Relaxed crystal structures

AmN (Fm-3m), relaxed in r2SCAN:
{"group": "Fm-3m", "cell": {"a": 5.003}, "sites": [["Am", "4a", 0, 0, 0], ["N", "4b", 0.5, 0.5, 0.5]]}

CeN (Fm-3m), no spin, relaxed in r2SCAN:
{"group": "Fm-3m", "cell": {"a": 5.038}, "sites": [["Ce", "4a", 0, 0, 0], ["N", "4b", 0.5, 0.5, 0.5]]}

Ce8ON7 (Fm-3m), no spin, relaxed in r2SCAN:
{"group": "Fm-3m", "cell": {"a": 10.056}, "sites": [["O", "4a", 0, 0, 0], ["N", "4b", 0.5, 0.5, 0.5], ["N", "24d", 0, 0.25, 0.25], ["Ce", "24e", 0.2512, 0, 0], ["Ce", "8c", 0.25, 0.25, 0.25]]}
